Relaxed structures: F-43m AlP(110) on F-43m SiC(110)

2 cells of AlP(110) on 3 of SiC(110), with [001] along [1-1-2]; the film is strained by −2.5% and −2.5% in the plane and +1.7% along its normal. The learned potential PET-MAD placed the film on the substrate, for up to three pairs of terminations. DFT then relaxed up to 6 Å on each side of the interface, with the rest of the substrate held and the rest of the film rigid, and the same atoms of each slab alone.

The interface (20 Al, 36 C, 20 P and 36 Si atoms), relaxed in r2SCAN+rVV10:
112
Lattice="3.0762 4.3503 0 -6.1523 4.3503 0 0 0 50.4" pbc="T T F"
C -0.002 1.129 6.99
C -3.079 5.479 6.99
C -0.002 5.479 6.99
Si -1.542 1.952 7.227
Si -4.618 6.303 7.227
Si -1.542 6.303 7.227
Si -0.001 0.003 8.459
C -4.616 3.291 8.496
C -1.54 3.291 8.496
C 1.536 3.291 8.496
Si -3.077 4.353 8.459
Si -0.001 4.353 8.459
C -0.002 1.084 10.041
C -3.078 5.435 10.041
C -0.002 5.435 10.041
Si -1.539 2.173 10.067
Si 1.537 2.173 10.067
Si -1.539 6.523 10.067
Si -0.001 0.002 11.581
C -4.616 3.267 11.585
C -1.54 3.267 11.585
C 1.536 3.267 11.585
Si -3.077 4.353 11.581
Si -0.001 4.353 11.581
C 0 1.088 13.12
Si -1.538 2.175 13.12
Si 1.538 2.175 13.12
C -3.076 5.438 13.12
C 0 5.438 13.12
Si -1.538 6.525 13.12
Si 0 0 14.658
C -4.614 3.263 14.658
C -1.538 3.263 14.658
C 1.538 3.263 14.658
Si -3.076 4.35 14.658
Si 0 4.35 14.658
C 0 1.088 16.196
Si -1.538 2.175 16.196
Si 1.538 2.175 16.196
C -3.076 5.438 16.196
C 0 5.438 16.196
Si -1.538 6.525 16.196
Si 0 0 17.734
C -4.614 3.263 17.734
C -1.538 3.263 17.734
C 1.538 3.263 17.734
Si -3.076 4.35 17.734
Si 0 4.35 17.734
C 0.002 1.093 19.268
Si -1.539 2.175 19.266
C -3.079 5.432 19.287
C 0.003 5.436 19.262
Si -4.611 6.529 19.279
Si -1.538 6.519 19.275
C -1.534 3.266 20.804
C 1.553 3.265 20.82
Si -3.084 4.337 20.831
Si -6.139 4.352 20.799
Si 0.004 4.351 20.798
C -1.549 7.603 20.815
C 0.04 1.107 22.323
Si -1.523 2.149 22.308
C -0.011 5.468 22.292
Si 1.558 2.202 22.39
C -3.074 5.389 22.416
Si -1.568 6.515 22.364
Si -0.022 0.034 23.844
C 1.53 3.402 23.847
C -1.468 3.162 23.892
Si -3.106 4.187 23.921
Si -0.042 4.437 23.865
C -1.589 7.556 23.951
P -0.833 1.991 25.232
Al -1.144 6.104 25.379
Al 1.472 2.665 25.644
P -3.253 5.207 25.884
Al -1.36 1.833 27.538
P 2.472 3.976 27.461
Al -4.375 4.088 27.637
P -0.553 6.275 27.645
P -0.558 2.95 29.475
Al 1.767 3.041 29.51
Al -1.355 5.144 29.528
P -3.68 5.183 29.568
Al -1.328 1.913 31.488
Al -4.404 4.088 31.488
P 2.498 4.059 31.488
P -0.578 6.235 31.488
P -0.578 2.972 33.451
Al 1.748 3 33.452
P -3.655 5.147 33.451
Al -1.328 5.175 33.452
Al -1.328 1.913 35.416
Al -4.404 4.088 35.416
P 2.498 4.059 35.415
P -0.578 6.235 35.415
P -0.578 2.972 37.379
Al 1.748 3 37.38
P -3.655 5.147 37.379
Al -1.328 5.175 37.38
Al -1.338 1.897 39.314
Al -4.414 4.073 39.314
P 2.482 4.038 39.361
P -0.594 6.213 39.361
P -0.579 2.973 41.272
P -3.655 5.148 41.272
Al 1.753 3.006 41.389
Al -1.323 5.181 41.389
Al -1.567 1.58 42.833
Al -4.643 3.755 42.833
P 2.399 3.925 43.465
P -0.677 6.101 43.465

The strained slab of F-43m AlP(110) alone (20 Al and 20 P atoms), relaxed in r2SCAN+rVV10:
40
Lattice="3.0762 4.3503 0 -6.1523 4.3503 0 0 0 32" pbc="T T F"
P -0.666 2.797 6.942
P -3.743 4.972 6.942
Al 1.529 2.639 7.572
Al -1.547 4.814 7.572
Al -1.309 1.888 9.025
Al -4.385 4.063 9.025
P 2.51 4.025 9.147
P -0.567 6.2 9.147
P -0.586 2.91 11.061
Al 1.75 2.951 11.111
P -3.662 5.085 11.061
Al -1.326 5.126 11.111
Al -1.318 1.875 13.056
P 2.508 4.022 13.055
Al -4.394 4.05 13.056
P -0.569 6.197 13.055
P -0.569 2.934 15.019
Al 1.758 2.963 15.019
P -3.645 5.109 15.019
Al -1.318 5.138 15.019
Al -1.318 1.875 16.983
P 2.508 4.022 16.982
Al -4.394 4.05 16.983
P -0.569 6.197 16.982
P -0.569 2.934 18.946
Al 1.758 2.963 18.947
P -3.645 5.109 18.946
Al -1.318 5.138 18.947
Al -1.328 1.86 20.882
Al -4.404 4.035 20.882
P 2.492 4 20.928
P -0.584 6.176 20.928
P -0.569 2.935 22.839
P -3.645 5.11 22.839
Al 1.763 2.968 22.957
Al -1.313 5.143 22.957
Al -1.558 1.542 24.4
Al -4.634 3.717 24.4
P 2.409 3.888 25.033
P -0.667 6.063 25.033
